Relaxed structures: Fddd TiSi2(111) on Pm-3m MgAg(100)

4 cells of TiSi2(111) on 8 of MgAg(100), with [1-10] along [011]; the film is strained by −1.7% and −2.3% in the plane and +1.0% along its normal. The learned potential PET-MAD placed the film on the substrate, for up to three pairs of terminations. DFT then relaxed up to 6 Å on each side of the interface, with the rest of the substrate held and the rest of the film rigid, and the same atoms of each slab alone.

The interface (32 Ag, 32 Mg, 64 Si and 32 Ti atoms), relaxed in r2SCAN+rVV10:
160
Lattice="3.2858 3.2858 0 -13.1432 13.1432 0 0 0 40.32" pbc="T T F"
Mg -0.001 3.285 6.751
Mg 3.285 3.285 6.751
Mg -3.286 6.571 6.751
Mg -0.001 6.571 6.751
Mg -6.572 9.857 6.751
Mg -3.286 9.857 6.751
Mg -9.858 13.143 6.751
Mg -6.572 13.143 6.751
Ag -1.643 1.644 8.297
Ag 1.643 1.644 8.297
Ag -4.929 4.93 8.297
Ag -1.643 4.93 8.297
Ag -8.214 8.215 8.297
Ag -4.929 8.215 8.297
Ag -11.5 11.501 8.297
Ag -8.214 11.501 8.297
Mg 0 0 9.965
Mg -3.286 3.285 9.965
Mg 0 3.285 9.965
Mg -6.571 6.571 9.965
Mg -3.285 6.571 9.965
Mg -9.857 9.857 9.965
Mg -6.571 9.857 9.965
Mg -9.857 13.143 9.965
Ag -1.643 1.643 11.564
Ag 1.643 1.643 11.564
Ag -4.929 4.929 11.564
Ag -1.643 4.929 11.564
Ag -8.214 8.214 11.564
Ag -4.929 8.214 11.564
Ag -11.5 11.5 11.564
Ag -8.214 11.5 11.564
Mg 0 0 13.207
Mg -3.286 3.286 13.207
Mg 0 3.286 13.207
Mg -6.572 6.572 13.207
Mg -3.286 6.572 13.207
Mg -9.857 9.857 13.207
Mg -6.572 9.857 13.207
Mg -9.857 13.143 13.207
Ag -11.47 11.537 14.75
Ag -4.969 8.18 14.78
Ag -4.992 11.415 14.838
Ag -8.136 11.584 14.803
Ag -1.605 1.65 14.883
Ag 1.657 1.68 14.881
Ag -1.698 4.911 14.927
Ag -1.665 8.157 14.917
Mg -6.683 9.735 16.343
Mg -9.75 10.011 16.325
Mg -13.001 13.084 16.442
Mg -9.749 13.224 16.436
Mg 0.005 3.378 16.544
Mg -3.467 6.617 16.467
Mg -3.393 9.747 16.503
Mg 0.034 6.428 16.581
Ag 1.679 1.697 17.925
Ag -5.171 11.298 17.903
Ag -7.97 11.765 17.93
Ag -1.991 5.024 18.128
Ag -1.676 8.063 18.052
Ag -1.136 1.52 18.292
Ag -5.633 8.231 18.422
Ag -10.662 11.469 18.466
Si -9.506 15.584 19.396
Si -3.682 7.213 19.543
Si 0.037 4.83 19.556
Si -8.22 9.892 19.585
Si 0.577 2.564 20.309
Si -3.504 4.987 20.321
Si -8.532 13.335 20.329
Si -4.322 10.863 20.355
Ti -5.84 5.896 20.624
Ti -6.715 11.602 20.612
Ti -10.968 13.828 20.611
Ti -1.781 3.292 20.655
Ti 2.628 3.828 21.433
Ti -1.439 6.29 21.378
Ti -5.515 8.784 21.421
Ti -9.705 11.201 21.456
Si -8.83 15.147 21.935
Si 0.264 4.513 21.981
Si -3.811 7.031 21.969
Si -7.901 9.493 21.959
Si 1.414 1.743 22.789
Si -2.679 4.223 22.794
Si -3.492 9.985 22.801
Si -7.642 12.431 22.79
Si -0.923 2.481 23.081
Si -1.726 8.252 23.064
Si -5.847 10.73 23.072
Si -10.005 13.127 23.088
Si -0.622 5.521 24.023
Si -4.728 8.007 24.021
Si -8.853 10.45 24.029
Si -9.666 16.179 24.019
Ti 1.091 3.706 24.358
Ti -3.009 6.189 24.352
Ti -7.121 8.656 24.364
Ti -7.965 14.378 24.366
Ti -1.853 3.435 25.259
Ti -2.675 9.185 25.259
Ti -6.782 11.65 25.259
Ti -10.889 14.114 25.259
Si -0.13 1.643 25.609
Si -0.952 7.393 25.609
Si -5.059 9.857 25.609
Si -9.166 12.322 25.609
Si 0.195 4.645 26.533
Si -3.913 7.109 26.533
Si -8.02 9.574 26.533
Si -8.841 15.324 26.533
Si 1.952 2.931 26.827
Si -2.155 5.395 26.827
Si -6.262 7.86 26.827
Si -7.084 13.61 26.827
Si -1.008 2.643 27.745
Si -1.83 8.393 27.745
Si -5.937 10.858 27.745
Si -10.044 13.322 27.745
Ti 0.714 0.856 28.101
Ti -0.108 6.607 28.101
Ti -4.215 9.071 28.101
Ti -8.322 11.535 28.101
Ti 1.051 3.856 28.987
Ti -3.056 6.321 28.987
Ti -7.164 8.785 28.987
Ti -7.985 14.535 28.987
Si -1.335 4.493 29.323
Si -5.442 6.957 29.323
Si -6.264 12.708 29.323
Si -10.371 15.172 29.323
Si -0.208 1.801 30.284
Si -1.03 7.551 30.284
Si -5.137 10.016 30.284
Si -9.244 12.48 30.284
Si 0.727 5.818 30.574
Si -3.38 8.282 30.574
Si -7.488 10.746 30.574
Si -11.595 13.211 30.574
Si 1.885 3.082 31.317
Si -2.223 5.546 31.317
Si -6.33 8.01 31.317
Si -10.437 10.475 31.317
Ti -0.52 3.752 31.927
Ti -4.627 6.217 31.927
Ti -5.449 11.967 31.927
Ti -9.556 14.431 31.927
Ti 0.611 1.008 32.705
Ti -0.21 6.758 32.705
Ti -4.317 9.223 32.705
Ti -8.425 11.687 32.705
Si -1.753 1.797 33.09
Si -2.574 7.548 33.09
Si -6.681 10.012 33.09
Si -10.789 12.476 33.09
Si 1.997 2.834 33.669
Si -2.11 5.298 33.669
Si -6.218 7.762 33.669
Si -7.039 13.513 33.669

The strained slab of Fddd TiSi2(111) alone (64 Si and 32 Ti atoms), relaxed in r2SCAN+rVV10:
96
Lattice="3.2858 3.2858 0 -13.1432 13.1432 0 0 0 28" pbc="T T F"
Si 0.149 4.745 6.944
Si -3.958 7.21 6.944
Si -8.066 9.674 6.944
Si -8.887 15.424 6.944
Si 0.628 2.511 7.597
Si -3.48 4.976 7.597
Si -4.301 10.726 7.597
Si -8.408 13.19 7.597
Ti -1.749 3.27 7.955
Ti -2.57 9.02 7.955
Ti -6.677 11.485 7.955
Ti -10.785 13.949 7.955
Ti 2.663 3.815 8.711
Ti -1.444 6.28 8.711
Ti -5.552 8.744 8.711
Ti -9.659 11.208 8.711
Si 0.283 4.509 9.311
Si -3.824 6.973 9.311
Si -7.931 9.438 9.311
Si -8.753 15.188 9.311
Si 1.417 1.755 10.085
Si -2.69 4.219 10.085
Si -3.511 9.969 10.085
Si -7.618 12.434 10.085
Si -0.925 2.479 10.39
Si -1.746 8.229 10.39
Si -5.853 10.694 10.39
Si -9.961 13.158 10.39
Si -0.631 5.513 11.341
Si -4.738 7.978 11.341
Si -8.845 10.442 11.341
Si -9.667 16.192 11.341
Ti 1.086 3.7 11.677
Ti -3.021 6.164 11.677
Ti -7.128 8.628 11.677
Ti -7.95 14.378 11.677
Ti -1.85 3.426 12.58
Ti -2.671 9.176 12.58
Ti -6.778 11.641 12.58
Ti -10.886 14.105 12.58
Si -0.127 1.634 12.93
Si -0.948 7.384 12.93
Si -5.056 9.848 12.93
Si -9.163 12.313 12.93
Si 0.198 4.636 13.855
Si -3.909 7.1 13.855
Si -8.016 9.565 13.855
Si -8.838 15.315 13.855
Si 1.956 2.922 14.149
Si -2.151 5.386 14.149
Si -6.259 7.851 14.149
Si -7.08 13.601 14.149
Si -1.005 2.634 15.066
Si -1.826 8.384 15.066
Si -5.934 10.848 15.066
Si -10.041 13.313 15.066
Ti 0.717 0.847 15.422
Ti -0.104 6.597 15.422
Ti -4.212 9.062 15.422
Ti -8.319 11.526 15.422
Ti 1.054 3.847 16.308
Ti -3.053 6.311 16.308
Ti -7.16 8.776 16.308
Ti -7.981 14.526 16.308
Si -1.332 4.484 16.644
Si -5.439 6.948 16.644
Si -6.26 12.698 16.644
Si -10.367 15.163 16.644
Si -0.205 1.792 17.605
Si -1.026 7.542 17.605
Si -5.133 10.006 17.605
Si -9.241 12.471 17.605
Si 0.73 5.808 17.895
Si -3.377 8.273 17.895
Si -7.484 10.737 17.895
Si -11.591 13.201 17.895
Si 1.888 3.072 18.638
Si -2.219 5.537 18.638
Si -6.326 8.001 18.638
Si -10.434 10.466 18.638
Ti -0.516 3.743 19.249
Ti -4.624 6.207 19.249
Ti -5.445 11.958 19.249
Ti -9.552 14.422 19.249
Ti 0.615 0.999 20.027
Ti -0.206 6.749 20.027
Ti -4.314 9.214 20.027
Ti -8.421 11.678 20.027
Si -1.749 1.788 20.411
Si -2.57 7.538 20.411
Si -6.678 10.003 20.411
Si -10.785 12.467 20.411
Si 2.001 2.825 20.99
Si -2.107 5.289 20.99
Si -6.214 7.753 20.99
Si -7.035 13.503 20.99

The interface (32 Ag, 32 Mg, 64 Si and 32 Ti atoms), relaxed in r2SCAN+rVV10:
160
Lattice="3.2858 3.2858 0 -13.1432 13.1432 0 0 0 40.32" pbc="T T F"
Ag 1.641 1.643 6.573
Ag -1.645 4.929 6.573
Ag 1.641 4.929 6.573
Ag -4.93 8.215 6.573
Ag -1.645 8.215 6.573
Ag -8.216 11.501 6.573
Ag -4.931 11.501 6.573
Ag -8.216 14.786 6.573
Mg -0.001 3.285 8.119
Mg 3.284 3.285 8.119
Mg -3.287 6.571 8.119
Mg -0.001 6.571 8.119
Mg -6.573 9.857 8.119
Mg -3.287 9.857 8.119
Mg -9.859 13.142 8.119
Mg -6.573 13.142 8.119
Ag 1.641 1.644 9.784
Ag -1.644 4.93 9.784
Ag 1.641 4.93 9.784
Ag -4.93 8.215 9.784
Ag -1.644 8.215 9.784
Ag -8.216 11.501 9.784
Ag -4.93 11.501 9.784
Ag -8.216 14.787 9.784
Mg 0 0 11.4
Mg -3.286 3.286 11.4
Mg 0 3.286 11.4
Mg -6.572 6.572 11.4
Mg -3.286 6.572 11.4
Mg -9.857 9.857 11.4
Mg -6.572 9.857 11.4
Mg -9.857 13.143 11.4
Ag -1.643 1.643 13.043
Ag 1.643 1.643 13.043
Ag -4.929 4.929 13.043
Ag -1.643 4.929 13.043
Ag -8.214 8.214 13.043
Ag -4.929 8.214 13.043
Ag -11.5 11.5 13.043
Ag -8.214 11.5 13.043
Mg -0.007 3.321 14.61
Mg -13.11 13.137 14.617
Mg -9.866 13.074 14.618
Mg -3.291 3.312 14.704
Mg -3.253 6.639 14.722
Mg -6.582 9.841 14.74
Mg -6.568 13.111 14.704
Mg -3.331 9.852 14.763
Ag -11.457 14.794 16.128
Ag -1.571 1.622 16.162
Ag -8.294 14.698 16.206
Ag -1.623 4.934 16.307
Ag -8.249 11.486 16.339
Ag -4.809 5.047 16.372
Ag -4.988 8.151 16.4
Ag -5.027 11.564 16.43
Mg 0.194 3.191 17.7
Mg -10.051 13.078 17.722
Mg -13.101 13.182 17.926
Mg -3.112 3.179 17.956
Mg -3.005 6.673 17.99
Mg -6.645 9.866 17.984
Mg -3.47 9.849 18.065
Mg -6.913 13.302 18.217
Si -8.524 8.532 19.635
Si -0.975 3.981 19.78
Si -9.521 14.52 19.848
Si -4.771 6.128 19.864
Si -9.182 12.209 20.34
Si -0.17 1.656 20.39
Si -1.074 7.144 20.406
Si -5.124 9.653 20.477
Ti 0.703 5.549 20.816
Ti -3.399 7.98 20.833
Ti -7.472 10.531 20.794
Ti -11.542 13.104 20.768
Ti -6.387 7.708 21.526
Ti -7.167 13.525 21.51
Ti 1.9 2.849 21.554
Ti -2.322 5.254 21.631
Si -0.509 3.501 22.131
Si -5.473 11.732 22.104
Si -4.688 5.953 22.218
Si -9.536 14.22 22.187
Si 0.63 0.779 22.934
Si -8.416 11.436 22.924
Si -0.231 6.481 22.955
Si -4.324 8.953 22.957
Si 1.562 4.771 23.242
Si -6.662 9.678 23.223
Si -10.749 12.184 23.216
Si -2.563 7.203 23.261
Si -1.443 4.502 24.188
Si -5.554 6.984 24.212
Si -6.355 12.75 24.162
Si -10.464 15.221 24.19
Ti 0.287 2.714 24.529
Ti -3.828 5.162 24.528
Ti -4.657 10.923 24.514
Ti -8.747 13.396 24.516
Ti 0.626 5.72 25.421
Ti -3.481 8.184 25.421
Ti -7.588 10.648 25.421
Ti -11.695 13.113 25.421
Si 2.349 3.927 25.77
Si -1.758 6.392 25.77
Si -5.865 8.856 25.77
Si -9.973 11.32 25.77
Si -0.612 3.643 26.695
Si -4.719 6.108 26.695
Si -5.54 11.858 26.695
Si -9.648 14.322 26.695
Si 1.146 1.929 26.989
Si -2.961 4.394 26.989
Si -3.783 10.144 26.989
Si -7.89 12.608 26.989
Si 1.471 4.927 27.906
Si -2.636 7.392 27.906
Si -6.743 9.856 27.906
Si -10.851 12.32 27.906
Ti -0.914 5.605 28.262
Ti -5.021 8.069 28.262
Ti -9.129 10.534 28.262
Ti -9.95 16.284 28.262
Ti 0.245 2.855 29.148
Ti -3.863 5.319 29.148
Ti -4.684 11.069 29.148
Ti -8.791 13.534 29.148
Si -2.141 3.492 29.484
Si -2.963 9.242 29.484
Si -7.07 11.706 29.484
Si -11.177 14.17 29.484
Si 2.271 4.085 30.445
Si -1.836 6.55 30.445
Si -5.943 9.014 30.445
Si -10.05 11.479 30.445
Si -0.079 4.816 30.735
Si -4.187 7.28 30.735
Si -8.294 9.745 30.735
Si -9.115 15.495 30.735
Si 1.078 2.08 31.478
Si -3.029 4.545 31.478
Si -3.85 10.295 31.478
Si -7.958 12.759 31.478
Ti -1.326 2.751 32.089
Ti -2.148 8.501 32.089
Ti -6.255 10.965 32.089
Ti -10.362 13.43 32.089
Ti 3.091 3.293 32.867
Ti -1.016 5.757 32.867
Ti -5.123 8.221 32.867
Ti -9.231 10.686 32.867
Si 0.727 4.082 33.251
Si -3.38 6.546 33.251
Si -7.487 9.01 33.251
Si -8.309 14.761 33.251
Si 1.191 1.832 33.83
Si -2.916 4.297 33.83
Si -3.738 10.047 33.83
Si -7.845 12.511 33.83
